Relaxed structures from a DFT study of Y on S's site in free-standing monolayer 2H-MoS2

They can include metastable forms and reference structures, such as a clean host or a free molecule. Learned potentials proposed many of the starting structures, and made any amorphous part.

A slab (Mo36S71Y, charge +1), relaxed in HSE06:
108
Lattice="18.902 0 0 -9.451 16.3696 0 0 0 19" pbc="T T F"
S 0 1.819 7.521
S 3.2 1.819 7.612
S 15.674 1.786 7.603
S -1.585 4.631 7.603
S -7.85 15.418 7.612
S 6.317 1.826 7.716
S 9.45 1.822 7.736
S 12.583 1.825 7.717
S 1.589 4.551 7.656
S 4.728 4.558 7.739
S 11.01 4.555 7.74
S 14.151 4.562 7.702
S -3.164 7.288 7.718
S 0.014 7.29 7.714
S 12.587 7.286 7.74
S -4.729 10.003 7.736
S -1.565 10.001 7.732
S -6.299 12.715 7.717
S -3.133 12.717 7.72
S 0.018 12.721 7.737
S 9.443 12.726 7.74
S -4.685 15.437 7.68
S 4.72 15.44 7.714
S 7.878 15.445 7.656
S -1.553 15.453 7.72
S 1.582 15.453 7.731
S 7.87 4.556 7.751
S 3.163 7.257 7.757
S 6.3 7.278 7.769
S 9.44 7.282 7.761
S 1.594 9.997 7.751
S 4.739 9.996 7.773
S 7.874 10.004 7.769
S 11.016 10.005 7.752
S 3.166 12.719 7.751
S 6.323 12.73 7.758
Mo 17.302 2.742 9.027
Mo 0.071 0.053 9.095
Mo 1.564 2.639 9.097
Mo 3.152 0 9.178
Mo 15.773 0.023 9.204
Mo 14.182 2.74 9.236
Mo -0.008 5.426 9.205
Mo 15.745 5.446 9.236
Mo 12.613 0.005 9.268
Mo 4.713 2.716 9.25
Mo 7.873 2.726 9.286
Mo 11.025 2.731 9.282
Mo 3.133 5.416 9.282
Mo 6.294 5.45 9.305
Mo 9.446 5.458 9.302
Mo 12.595 5.46 9.279
Mo -1.573 8.173 9.268
Mo 1.58 8.167 9.29
Mo 4.724 8.171 9.319
Mo 7.874 8.186 9.319
Mo 11.022 8.189 9.302
Mo 14.174 8.184 9.283
Mo -6.3 10.917 9.286
Mo -3.144 10.907 9.278
Mo 0.008 10.904 9.288
Mo 3.159 10.908 9.309
Mo 6.311 10.921 9.32
Mo 9.454 10.922 9.306
Mo -4.718 13.636 9.252
Mo -1.566 13.636 9.273
Mo 1.588 13.639 9.288
Mo 4.743 13.646 9.29
Mo -7.871 13.659 9.251
Mo 7.902 13.677 9.283
Mo -3.142 16.366 9.252
Mo 0.008 16.368 9.278
S 3.063 1.776 10.741
S 15.852 1.838 10.736
S -1.54 4.449 10.736
S -7.883 15.559 10.741
S 6.28 1.805 10.811
S 9.452 1.814 10.83
S 12.626 1.827 10.808
S 1.486 4.385 10.767
S 4.706 4.512 10.828
S 7.872 4.535 10.847
S 11.03 4.544 10.837
S 14.185 4.542 10.797
S -3.145 7.25 10.808
S -0.006 7.223 10.796
S 3.132 7.232 10.844
S 12.606 7.273 10.837
S -4.72 10.005 10.83
S -1.573 9.987 10.826
S 1.574 9.988 10.844
S 11.035 10.014 10.848
S -3.15 12.735 10.815
S 0.004 12.73 10.83
S 3.163 12.741 10.844
S -6.299 12.758 10.811
S 6.328 12.77 10.845
S 9.472 12.768 10.828
S -4.743 15.471 10.769
S -1.577 15.459 10.815
S 1.591 15.467 10.826
S 4.768 15.492 10.796
S 7.972 15.619 10.768
S 6.297 7.263 10.865
S 9.454 7.274 10.857
S 4.729 10.002 10.863
S 7.885 10.013 10.866
Y -0.364 2.013 11.479

A slab (Mo36S71Y, net moment 1 μB), relaxed in HSE06:
108
Lattice="18.902 0 0 -9.451 16.3696 0 0 0 19" pbc="T T F"
S 0.002 1.82 7.578
S 3.235 1.784 7.66
S 15.692 1.801 7.669
S -1.584 4.583 7.694
S 1.587 4.637 7.66
S -7.848 15.435 7.695
S 4.682 15.435 7.745
S 7.83 15.417 7.669
S 6.323 1.824 7.783
S 9.455 1.822 7.805
S 12.587 1.824 7.784
S 4.749 4.561 7.769
S 7.891 4.553 7.809
S 11.03 4.553 7.816
S 14.173 4.555 7.792
S -3.16 7.271 7.805
S -0.006 7.305 7.767
S 3.166 7.292 7.783
S 6.314 7.285 7.809
S 9.46 7.28 7.825
S 12.602 7.278 7.825
S -4.732 10 7.826
S -1.585 10.006 7.807
S 1.572 10.009 7.797
S 4.73 10.005 7.805
S 7.883 10.004 7.815
S 11.029 10.003 7.825
S -6.309 12.725 7.805
S -3.153 12.721 7.807
S -0.009 12.726 7.802
S 3.136 12.719 7.79
S 6.298 12.717 7.783
S 9.457 12.724 7.792
S -4.702 15.44 7.767
S -1.572 15.455 7.797
S 1.557 15.454 7.79
Mo 18.86 0.03 9.133
Mo 1.606 2.746 9.084
Mo 17.332 2.677 9.133
Mo 6.292 16.364 9.24
Mo 3.143 0.015 9.254
Mo 6.298 0.003 9.33
Mo 9.448 -0.001 9.347
Mo 4.72 2.734 9.297
Mo 14.193 2.719 9.308
Mo -3.133 5.429 9.324
Mo 0.009 5.442 9.253
Mo 3.152 5.449 9.297
Mo 6.305 5.459 9.346
Mo -1.575 8.177 9.342
Mo 1.576 8.18 9.33
Mo 3.148 10.911 9.347
Mo -4.732 13.645 9.342
Mo 1.57 13.638 9.343
Mo 4.72 13.638 9.321
Mo -7.891 13.67 9.325
Mo 7.876 13.66 9.308
Mo 3.145 16.366 9.321
Mo 7.878 2.73 9.35
Mo 11.032 2.727 9.353
Mo 9.457 5.458 9.367
Mo 12.611 5.452 9.362
Mo -4.721 8.177 9.37
Mo 4.728 8.185 9.35
Mo 7.88 8.189 9.366
Mo 11.03 8.187 9.376
Mo -6.305 10.921 9.371
Mo -3.153 10.911 9.364
Mo -0.003 10.909 9.351
Mo 6.302 10.919 9.353
Mo 9.451 10.923 9.362
Mo -1.58 13.64 9.351
S 3.039 1.831 10.787
S 15.864 1.788 10.793
S -1.493 4.411 10.808
S 1.529 4.443 10.787
S 4.748 15.473 10.838
S -7.953 15.598 10.809
S 7.905 15.572 10.793
S 6.273 1.824 10.873
S 9.453 1.816 10.898
S 12.632 1.81 10.875
S 4.708 4.537 10.859
S 7.871 4.544 10.903
S 11.037 4.538 10.909
S 14.207 4.518 10.878
S -3.128 7.238 10.893
S 0.006 7.229 10.851
S 3.141 7.249 10.873
S 6.296 7.272 10.903
S 9.452 7.276 10.919
S 12.611 7.266 10.919
S -4.725 10.004 10.916
S -1.572 9.99 10.901
S 1.574 9.99 10.891
S 4.724 10.006 10.898
S 7.873 10.016 10.909
S 11.023 10.016 10.919
S -3.16 12.741 10.901
S -0.001 12.731 10.896
S 3.154 12.737 10.885
S -6.322 12.769 10.893
S 6.308 12.763 10.875
S 9.441 12.772 10.878
S -4.762 15.488 10.851
S -1.587 15.466 10.892
S 1.581 15.461 10.886
Y 0.198 1.931 11.422

A slab (Mo36S71Y, charge -1), relaxed in r2SCAN+rVV10:
108
Lattice="19.0338 0 0 -9.5169 16.4837 0 0 0 19" pbc="T T F"
S 0.001 1.831 7.612
S 3.24 1.798 7.696
S 15.796 1.799 7.696
S -1.591 4.653 7.695
S 1.591 4.652 7.696
S -7.869 15.527 7.697
S 7.869 15.526 7.696
S 6.36 1.834 7.816
S 9.517 1.833 7.84
S 12.674 1.834 7.815
S 4.767 4.583 7.807
S 7.934 4.58 7.843
S 11.1 4.58 7.843
S 14.267 4.584 7.806
S -3.182 7.338 7.816
S 3.183 7.337 7.816
S 6.347 7.328 7.843
S 12.687 7.328 7.843
S 0 7.371 7.783
S -4.76 10.073 7.841
S -1.589 10.086 7.827
S 1.589 10.086 7.827
S 4.76 10.072 7.84
S 7.93 10.07 7.843
S 11.104 10.07 7.844
S -6.34 12.806 7.816
S -3.163 12.812 7.827
S 0 12.821 7.832
S 3.163 12.812 7.826
S 6.34 12.806 7.816
S 9.517 12.811 7.807
S -4.719 15.545 7.784
S 4.72 15.545 7.783
S -1.574 15.564 7.827
S 1.574 15.564 7.826
S 9.517 7.326 7.852
Mo 1.593 2.749 9.143
Mo -1.59 2.751 9.144
Mo 9.516 16.477 9.144
Mo 4.74 2.74 9.339
Mo 14.294 2.74 9.338
Mo -3.157 5.482 9.339
Mo -0.001 5.499 9.28
Mo 3.157 5.482 9.339
Mo -7.934 13.756 9.339
Mo 7.934 13.756 9.339
Mo -6.34 16.482 9.28
Mo 6.341 16.481 9.279
Mo 7.927 2.744 9.393
Mo 11.108 2.744 9.392
Mo 6.337 5.49 9.389
Mo 9.517 5.493 9.404
Mo 12.697 5.49 9.388
Mo -4.754 8.239 9.393
Mo -1.585 8.245 9.366
Mo 1.585 8.244 9.366
Mo 4.754 8.239 9.393
Mo 7.93 8.243 9.404
Mo 11.105 8.243 9.404
Mo -6.344 10.994 9.393
Mo -3.17 10.99 9.391
Mo 0 10.99 9.387
Mo 3.171 10.99 9.39
Mo 6.345 10.994 9.393
Mo 9.517 10.998 9.389
Mo -4.755 13.736 9.366
Mo -1.585 13.736 9.387
Mo 1.585 13.736 9.387
Mo 4.755 13.736 9.365
Mo -3.17 16.481 9.366
Mo 0 16.482 9.39
Mo 3.171 16.481 9.365
S 3.041 1.825 10.833
S 15.995 1.825 10.831
S -1.514 4.467 10.833
S 1.514 4.467 10.831
S -7.991 15.686 10.833
S 7.991 15.686 10.832
S 6.308 1.828 10.922
S 9.518 1.828 10.948
S 12.727 1.828 10.921
S 4.723 4.558 10.908
S 14.311 4.558 10.908
S -3.151 7.296 10.922
S 0 7.289 10.889
S 3.151 7.295 10.922
S -4.756 10.075 10.948
S -1.583 10.064 10.939
S 1.584 10.063 10.939
S 4.756 10.075 10.948
S -3.179 12.828 10.939
S 0 12.82 10.944
S 3.18 12.828 10.938
S -6.36 12.854 10.922
S 6.36 12.854 10.921
S 9.517 12.862 10.908
S -4.79 15.586 10.889
S -1.595 15.57 10.939
S 1.596 15.57 10.938
S 4.791 15.587 10.888
S 7.919 4.573 10.951
S 11.115 4.573 10.951
S 6.334 7.319 10.951
S 9.517 7.326 10.96
S 12.7 7.318 10.951
S 7.932 10.086 10.951
S 11.102 10.086 10.951
Y 0.004 1.831 11.388

A slab (Mo36S71Y, charge -2, net moment 1 μB), relaxed in r2SCAN+rVV10:
108
Lattice="19.0338 0 0 -9.5169 16.4837 0 0 0 19" pbc="T T F"
S 0 1.832 7.616
S 3.243 1.798 7.703
S 15.796 1.801 7.707
S -1.592 4.655 7.709
S 1.591 4.654 7.708
S -7.868 15.526 7.711
S 7.869 15.525 7.709
S 6.361 1.835 7.84
S 12.675 1.835 7.84
S 4.769 4.583 7.83
S 14.266 4.584 7.832
S -3.185 7.338 7.842
S 3.185 7.338 7.84
S 0 7.371 7.808
S -6.339 12.804 7.843
S 6.34 12.805 7.84
S 9.518 12.808 7.829
S -4.719 15.543 7.806
S 4.719 15.544 7.804
S 9.518 1.833 7.869
S 7.937 4.581 7.872
S 11.099 4.582 7.873
S 6.349 7.328 7.873
S 9.517 7.326 7.886
S 12.686 7.328 7.876
S -4.761 10.07 7.872
S -1.589 10.085 7.857
S 1.589 10.085 7.856
S 4.76 10.07 7.87
S 7.932 10.07 7.875
S 11.103 10.07 7.876
S -3.164 12.811 7.857
S 0 12.818 7.864
S 3.164 12.811 7.856
S -1.572 15.564 7.855
S 1.573 15.564 7.855
Mo 1.594 2.747 9.147
Mo -0.001 0 9.151
Mo -1.589 2.75 9.153
Mo 3.175 0.005 9.293
Mo 15.86 0.003 9.292
Mo -0.001 5.494 9.294
Mo 9.517 0 9.417
Mo 4.735 2.736 9.356
Mo 7.925 2.745 9.418
Mo 11.111 2.745 9.418
Mo 14.301 2.737 9.357
Mo -3.152 5.479 9.358
Mo 3.152 5.479 9.356
Mo 6.337 5.488 9.414
Mo 9.517 5.492 9.433
Mo 12.697 5.488 9.416
Mo -4.753 8.236 9.421
Mo -1.586 8.24 9.391
Mo 1.587 8.24 9.39
Mo 4.754 8.235 9.419
Mo 7.929 8.243 9.434
Mo 11.105 8.243 9.435
Mo -6.344 10.996 9.422
Mo -3.171 10.99 9.419
Mo 0 10.987 9.415
Mo 3.172 10.989 9.418
Mo 6.344 10.995 9.419
Mo 9.517 11.003 9.416
Mo -4.759 13.737 9.39
Mo -1.586 13.736 9.415
Mo 1.587 13.736 9.414
Mo 4.759 13.737 9.388
Mo -7.937 13.757 9.359
Mo 7.937 13.757 9.357
Mo -3.173 16.481 9.388
Mo 3.174 16.481 9.388
S 3.034 1.827 10.846
S 16.002 1.826 10.845
S -1.51 4.461 10.848
S 1.511 4.458 10.844
S -7.996 15.695 10.844
S 7.995 15.693 10.842
S 6.302 1.829 10.941
S 12.733 1.829 10.941
S 4.718 4.553 10.925
S 14.316 4.553 10.927
S -3.15 7.29 10.945
S 0.001 7.28 10.907
S 3.151 7.289 10.943
S -6.364 12.859 10.944
S 6.364 12.858 10.942
S 9.517 12.868 10.93
S -4.797 15.59 10.907
S 4.798 15.589 10.906
S 9.518 1.829 10.971
S 7.919 4.572 10.976
S 11.115 4.572 10.977
S 6.332 7.316 10.976
S 9.516 7.325 10.988
S 12.702 7.316 10.978
S -4.756 10.072 10.974
S -1.583 10.06 10.964
S 1.584 10.06 10.963
S 4.757 10.072 10.972
S 7.933 10.09 10.976
S 11.1 10.09 10.978
S -3.183 12.83 10.963
S 0.001 12.819 10.968
S 3.184 12.83 10.961
S -1.597 15.573 10.962
S 1.598 15.573 10.961
Y 0.013 1.832 11.384

A slab (Mo36S71Y, charge +2, net moment 1 μB), relaxed in HSE06:
108
Lattice="18.902 0 0 -9.451 16.3696 0 0 0 19" pbc="T T F"
S 0.001 1.818 7.457
S 3.208 1.807 7.55
S 15.709 1.822 7.56
S -1.596 4.558 7.598
S 1.593 4.598 7.56
S -7.89 15.436 7.585
S 4.704 15.444 7.628
S 7.885 15.431 7.566
S 6.309 1.825 7.668
S 9.45 1.822 7.681
S 12.591 1.827 7.664
S 7.888 4.548 7.684
S 11.028 4.55 7.691
S 4.748 4.551 7.657
S 14.171 4.554 7.681
S -3.166 7.255 7.689
S -0.01 7.277 7.653
S 3.168 7.277 7.657
S 6.315 7.275 7.679
S 9.459 7.273 7.695
S 12.599 7.271 7.7
S -4.736 9.991 7.697
S -1.589 9.991 7.679
S 1.572 9.995 7.665
S 4.734 9.999 7.67
S 7.885 9.997 7.681
S 11.027 9.995 7.694
S -6.315 12.722 7.678
S -3.16 12.718 7.678
S -0.01 12.722 7.67
S 3.144 12.719 7.657
S 6.309 12.72 7.654
S 9.456 12.717 7.666
S -4.721 15.444 7.652
S -1.58 15.456 7.67
S 1.563 15.457 7.661
Mo -0.023 0.067 9.049
Mo 1.576 2.706 8.991
Mo 17.347 2.655 9.035
Mo 3.111 0.019 9.145
Mo 15.774 0.011 9.128
Mo 6.287 0.003 9.21
Mo 4.704 2.728 9.196
Mo 7.872 2.728 9.23
Mo 11.03 2.725 9.231
Mo 14.196 2.718 9.201
Mo 0.001 5.419 9.152
Mo 3.16 5.443 9.187
Mo 12.604 5.449 9.245
Mo 15.76 5.421 9.225
Mo 6.306 5.454 9.226
Mo 9.454 5.454 9.242
Mo -1.579 8.163 9.222
Mo 1.577 8.166 9.205
Mo 4.731 8.18 9.22
Mo 7.88 8.184 9.237
Mo 11.027 8.182 9.249
Mo 14.176 8.171 9.249
Mo -3.157 10.904 9.234
Mo -0.004 10.9 9.218
Mo 3.151 10.905 9.212
Mo 6.307 10.916 9.22
Mo 9.451 10.915 9.233
Mo 12.592 10.915 9.243
Mo -4.741 13.641 9.217
Mo -1.585 13.637 9.22
Mo 1.574 13.636 9.209
Mo 4.73 13.637 9.193
Mo 7.885 13.659 9.19
Mo 11.006 13.664 9.208
Mo -0.005 16.366 9.22
Mo 3.152 16.368 9.197
S 3.014 1.815 10.697
S 15.858 1.784 10.694
S -1.502 4.405 10.727
S 1.547 4.462 10.691
S 4.719 4.537 10.75
S 0.005 7.226 10.736
S 6.309 12.755 10.749
S -4.773 15.482 10.731
S 4.759 15.471 10.714
S -7.951 15.582 10.693
S 7.912 15.559 10.678
S 6.272 1.817 10.76
S 9.45 1.81 10.775
S 12.626 1.804 10.758
S 7.873 4.542 10.784
S 11.028 4.535 10.79
S 14.188 4.517 10.772
S -3.138 7.243 10.779
S 3.15 7.255 10.75
S 6.299 7.273 10.778
S 9.448 7.273 10.794
S 12.602 7.266 10.799
S -4.729 10.002 10.79
S -1.573 9.987 10.772
S 1.576 9.986 10.759
S 4.727 10.005 10.765
S 7.872 10.01 10.781
S 11.02 10.009 10.793
S -3.162 12.735 10.771
S 0 12.726 10.762
S 3.157 12.732 10.752
S -6.323 12.758 10.771
S 9.441 12.754 10.76
S -1.589 15.46 10.764
S 1.583 15.455 10.756
Y 0.173 2.31 11.543

A slab (Mo36S71Y, charge +1, net moment 2 μB), relaxed in HSE06:
108
Lattice="18.902 0 0 -9.451 16.3696 0 0 0 19" pbc="T T F"
S 0.002 1.82 7.52
S 3.208 1.81 7.643
S 15.698 1.811 7.643
S -1.593 4.6 7.643
S 1.597 4.601 7.643
S -7.838 15.417 7.643
S 7.842 15.418 7.643
S 0.002 7.307 7.737
S -4.697 15.445 7.737
S 4.7 15.446 7.737
S 6.313 1.831 7.769
S 9.453 1.828 7.791
S 12.593 1.831 7.769
S 4.742 4.556 7.764
S 7.882 4.553 7.796
S 11.023 4.553 7.796
S 14.164 4.556 7.764
S -3.163 7.279 7.769
S 3.167 7.279 7.769
S 6.309 7.278 7.796
S 9.453 7.276 7.805
S 12.596 7.278 7.796
S -4.73 10.001 7.791
S -1.578 10.01 7.774
S 1.582 10.01 7.775
S 4.734 10.001 7.791
S 7.88 9.998 7.796
S 11.026 9.998 7.796
S -6.303 12.718 7.769
S -3.146 12.726 7.774
S 0.002 12.733 7.778
S 3.15 12.726 7.775
S 6.307 12.718 7.769
S 9.453 12.716 7.764
S -1.566 15.463 7.775
S 1.57 15.463 7.775
Mo 0.002 0.03 9.079
Mo -1.547 2.714 9.079
Mo 1.551 2.714 9.078
Mo 3.134 0.011 9.221
Mo 15.772 0.012 9.221
Mo 0.002 5.436 9.221
Mo 6.296 0.006 9.308
Mo 9.453 0.003 9.33
Mo 12.61 0.006 9.308
Mo 4.703 2.73 9.29
Mo 7.872 2.731 9.338
Mo 11.034 2.731 9.338
Mo 14.203 2.729 9.29
Mo -3.137 5.436 9.29
Mo 3.14 5.436 9.29
Mo 6.298 5.455 9.338
Mo 12.607 5.455 9.338
Mo -4.722 8.179 9.337
Mo -1.574 8.178 9.308
Mo 1.578 8.178 9.308
Mo 4.726 8.179 9.338
Mo -6.303 10.918 9.337
Mo -3.15 10.913 9.33
Mo 0.002 10.911 9.324
Mo 3.154 10.913 9.33
Mo 6.307 10.918 9.338
Mo 9.453 10.919 9.338
Mo -4.731 13.645 9.308
Mo -1.576 13.644 9.324
Mo 1.58 13.644 9.324
Mo 4.735 13.645 9.308
Mo -7.886 13.663 9.29
Mo 7.89 13.663 9.29
Mo 9.453 5.457 9.351
Mo 7.878 8.186 9.351
Mo 11.028 8.186 9.351
S 3.007 1.812 10.769
S 15.899 1.812 10.769
S -1.495 4.426 10.769
S 1.498 4.426 10.769
S 0.002 7.227 10.821
S -4.766 15.486 10.821
S 4.77 15.486 10.821
S -7.94 15.59 10.769
S 7.944 15.59 10.769
S 6.265 1.819 10.859
S 9.453 1.818 10.883
S 12.64 1.819 10.859
S 4.698 4.531 10.853
S 7.869 4.543 10.893
S 11.037 4.543 10.893
S 14.208 4.531 10.853
S -3.13 7.244 10.859
S 3.133 7.244 10.859
S 6.294 7.271 10.892
S 9.453 7.276 10.902
S 12.612 7.271 10.892
S -4.722 10.006 10.882
S -1.571 9.991 10.868
S 1.575 9.991 10.868
S 4.726 10.006 10.883
S 7.878 10.015 10.893
S 11.028 10.015 10.892
S -3.159 12.741 10.868
S 0.002 12.733 10.871
S 3.163 12.741 10.868
S -6.317 12.765 10.859
S 6.321 12.765 10.859
S 9.453 12.766 10.853
S -1.586 15.466 10.868
S 1.59 15.466 10.868
Y 0.006 1.82 11.48

A slab (Mo36S71Y, charge +1, net moment 2 μB), relaxed in HSE06:
108
Lattice="18.902 0 0 -9.451 16.3696 0 0 0 19" pbc="T T F"
S 0.001 1.824 7.52
S 3.207 1.814 7.643
S 15.697 1.814 7.644
S -1.594 4.605 7.643
S 1.596 4.605 7.644
S -7.839 15.42 7.643
S 7.841 15.42 7.644
S 0.001 7.312 7.738
S -4.698 15.449 7.738
S 4.7 15.449 7.739
S 6.312 1.835 7.77
S 9.452 1.831 7.792
S 12.591 1.834 7.77
S 4.741 4.561 7.766
S 7.881 4.557 7.798
S 11.022 4.557 7.798
S 14.162 4.561 7.765
S -3.165 7.284 7.77
S 3.167 7.283 7.771
S 6.308 7.282 7.799
S 9.452 7.28 7.808
S 12.595 7.282 7.798
S -4.731 10.004 7.793
S -1.579 10.014 7.776
S 1.581 10.014 7.777
S 4.733 10.004 7.794
S 7.879 10.002 7.799
S 11.025 10.002 7.799
S -6.304 12.721 7.77
S -3.147 12.729 7.776
S 0.001 12.736 7.781
S 3.149 12.729 7.777
S 6.306 12.722 7.771
S 9.452 12.719 7.766
S -1.567 15.466 7.776
S 1.569 15.466 7.777
Mo 0.001 0.034 9.078
Mo -1.548 2.719 9.078
Mo 1.55 2.718 9.079
Mo 3.132 0.015 9.221
Mo 15.772 0.015 9.222
Mo 0.001 5.44 9.221
Mo 6.295 0.009 9.309
Mo 9.452 0.007 9.332
Mo 12.609 0.009 9.309
Mo 4.702 2.733 9.29
Mo 7.871 2.735 9.339
Mo 11.033 2.735 9.339
Mo 14.201 2.733 9.29
Mo -3.137 5.44 9.291
Mo 3.139 5.439 9.292
Mo 6.297 5.459 9.34
Mo 12.606 5.459 9.34
Mo -4.723 8.183 9.34
Mo -1.575 8.181 9.309
Mo 1.577 8.182 9.31
Mo 4.725 8.183 9.34
Mo -6.304 10.922 9.34
Mo -3.151 10.916 9.332
Mo 0.001 10.914 9.326
Mo 3.153 10.916 9.333
Mo 6.306 10.922 9.341
Mo 9.452 10.922 9.341
Mo -4.732 13.649 9.309
Mo -1.577 13.647 9.326
Mo 1.579 13.647 9.326
Mo 4.734 13.649 9.31
Mo -7.887 13.667 9.291
Mo 7.889 13.667 9.292
Mo 9.452 5.461 9.354
Mo 7.877 8.189 9.354
Mo 11.027 8.189 9.354
S 3.006 1.816 10.768
S 15.898 1.817 10.768
S -1.494 4.43 10.769
S 1.496 4.43 10.77
S 0.001 7.23 10.822
S -4.768 15.489 10.822
S 4.77 15.49 10.822
S -7.941 15.594 10.77
S 7.944 15.595 10.771
S 6.264 1.823 10.86
S 9.452 1.821 10.884
S 12.64 1.823 10.86
S 4.697 4.534 10.855
S 7.868 4.547 10.894
S 11.036 4.547 10.894
S 14.207 4.534 10.854
S -3.131 7.248 10.86
S 3.132 7.248 10.861
S 6.293 7.274 10.895
S 9.452 7.28 10.904
S 12.611 7.275 10.895
S -4.723 10.009 10.885
S -1.572 9.995 10.87
S 1.574 9.995 10.871
S 4.725 10.009 10.885
S 7.877 10.018 10.895
S 11.027 10.019 10.895
S -3.16 12.745 10.87
S 0.001 12.736 10.873
S 3.162 12.745 10.871
S -6.318 12.769 10.861
S 6.32 12.769 10.862
S 9.452 12.771 10.855
S -1.587 15.47 10.87
S 1.589 15.47 10.87
Y 0.002 1.826 11.48

A slab (Mo36S71Y, net moment 1 μB), relaxed in HSE06:
108
Lattice="18.902 0 0 -9.451 16.3696 0 0 0 19" pbc="T T F"
S 0 1.819 7.576
S 3.234 1.785 7.658
S 15.671 1.788 7.66
S -1.585 4.602 7.682
S 1.585 4.611 7.676
S -7.846 15.432 7.682
S 7.844 15.429 7.678
S 6.324 1.821 7.782
S 9.451 1.819 7.805
S 12.579 1.821 7.782
S 4.743 4.557 7.777
S 7.883 4.552 7.811
S 11.021 4.552 7.812
S 14.162 4.556 7.781
S -3.164 7.276 7.795
S -0.001 7.297 7.768
S 3.165 7.279 7.792
S 6.309 7.281 7.815
S 9.452 7.28 7.824
S 12.596 7.28 7.817
S -4.731 10 7.816
S -1.58 10.002 7.803
S 1.578 10.003 7.801
S 4.731 10.001 7.813
S 7.879 10.004 7.818
S 11.024 10.004 7.82
S -6.305 12.722 7.794
S -3.145 12.717 7.799
S -0.001 12.722 7.802
S 3.143 12.717 7.797
S 6.303 12.721 7.791
S 9.452 12.726 7.79
S -4.69 15.435 7.756
S 4.687 15.434 7.752
S -1.564 15.451 7.793
S 1.562 15.45 7.791
Mo -0.006 0.042 9.139
Mo 1.603 2.705 9.099
Mo 17.304 2.695 9.107
Mo 3.155 0.009 9.245
Mo 15.744 0.006 9.243
Mo 4.719 2.724 9.301
Mo 14.185 2.722 9.302
Mo 0.001 5.436 9.254
Mo 3.147 5.436 9.308
Mo 15.758 5.433 9.313
Mo -1.576 8.173 9.337
Mo 1.576 8.173 9.335
Mo -4.726 13.64 9.332
Mo -1.575 13.636 9.347
Mo 1.574 13.635 9.346
Mo 4.725 13.639 9.328
Mo -7.884 13.669 9.316
Mo 7.882 13.667 9.313
Mo -3.147 16.367 9.325
Mo -0.001 16.365 9.347
Mo 3.146 16.366 9.323
Mo 7.876 2.726 9.351
Mo 11.027 2.726 9.351
Mo 6.301 5.454 9.352
Mo 9.452 5.457 9.366
Mo 12.603 5.453 9.354
Mo 4.726 8.18 9.358
Mo 7.877 8.188 9.37
Mo 11.026 8.188 9.371
Mo 14.177 8.179 9.361
Mo -6.304 10.92 9.361
Mo -3.151 10.908 9.356
Mo 0 10.904 9.351
Mo 3.15 10.907 9.354
Mo 6.304 10.92 9.359
Mo 9.451 10.925 9.36
S 3.04 1.809 10.788
S 15.861 1.803 10.789
S -1.516 4.418 10.801
S 1.522 4.424 10.797
S -4.754 15.479 10.844
S 4.752 15.477 10.842
S -7.928 15.59 10.797
S 7.921 15.587 10.795
S 6.274 1.815 10.873
S 9.451 1.813 10.898
S 12.629 1.812 10.873
S 4.706 4.525 10.866
S 7.87 4.541 10.905
S 11.033 4.54 10.906
S 14.198 4.523 10.869
S -3.136 7.239 10.883
S 0.001 7.222 10.851
S 3.138 7.241 10.88
S 6.295 7.269 10.909
S 9.451 7.276 10.918
S 12.608 7.268 10.911
S -4.725 10.004 10.907
S -1.573 9.986 10.896
S 1.574 9.986 10.895
S 4.725 10.004 10.904
S 7.876 10.017 10.912
S 11.025 10.017 10.913
S -3.157 12.736 10.893
S 0 12.727 10.895
S 3.157 12.735 10.891
S -6.317 12.767 10.883
S 6.315 12.766 10.881
S 9.45 12.776 10.877
S -1.584 15.46 10.888
S 1.583 15.459 10.887
Y 0.027 2.048 11.424
